Relaxed crystal structures

ScCo2Sn2 (Pmmn), relaxed in r2SCAN:
{"group": "Pmmn", "origin": 2, "cell": {"a": 4.28, "b": 4.398, "c": 9.355}, "sites": [["Sc", "2a", 0.25, 0.25, 0.1724], ["Co", "2b", 0.25, 0.75, 0.0039], ["Co", "2b", 0.25, 0.75, 0.3359], ["Sn", "2a", 0.25, 0.25, 0.4941], ["Sn", "2a", 0.25, 0.25, 0.8333]]}

FeSiB (Cmcm), no spin, relaxed in r2SCAN:
{"group": "Cmcm", "cell": {"a": 3.072, "b": 12.069, "c": 2.996}, "sites": [["Fe", "4c", 0, 0.3957, 0.25], ["Si", "4c", 0, 0.1994, 0.25], ["B", "4c", 0, 0.032, 0.25]]}

CrFe2As6 (P2/m), relaxed in r2SCAN:
{"group": "P2/m", "cell": {"a": 5.324, "b": 2.953, "c": 18.356, "beta": 90.01}, "sites": [["Cr", "2m", 0.0001, 0, 0.6687], ["Fe", "1a", 0, 0, 0], ["Fe", "1h", 0.5, 0.5, 0.5], ["Fe", "2n", 0.4963, 0.5, 0.8377], ["As", "2m", 0.1799, 0, 0.1183], ["As", "2m", 0.1811, 0, 0.458], ["As", "2m", 0.18, 0, 0.7953], ["As", "2n", 0.3208, 0.5, 0.956], ["As", "2n", 0.3355, 0.5, 0.2834], ["As", "2n", 0.3368, 0.5, 0.6215]]}

Ti3Nb3Sn2 (R32), no spin, relaxed in r2SCAN:
{"group": "R32", "cell": {"a": 7.472, "c": 9.064}, "sites": [["Ti", "9d", 0.7375, 0, 0], ["Nb", "9e", 0.2451, 0, 0.5], ["Sn", "6c", 0, 0, 0.2435]]}
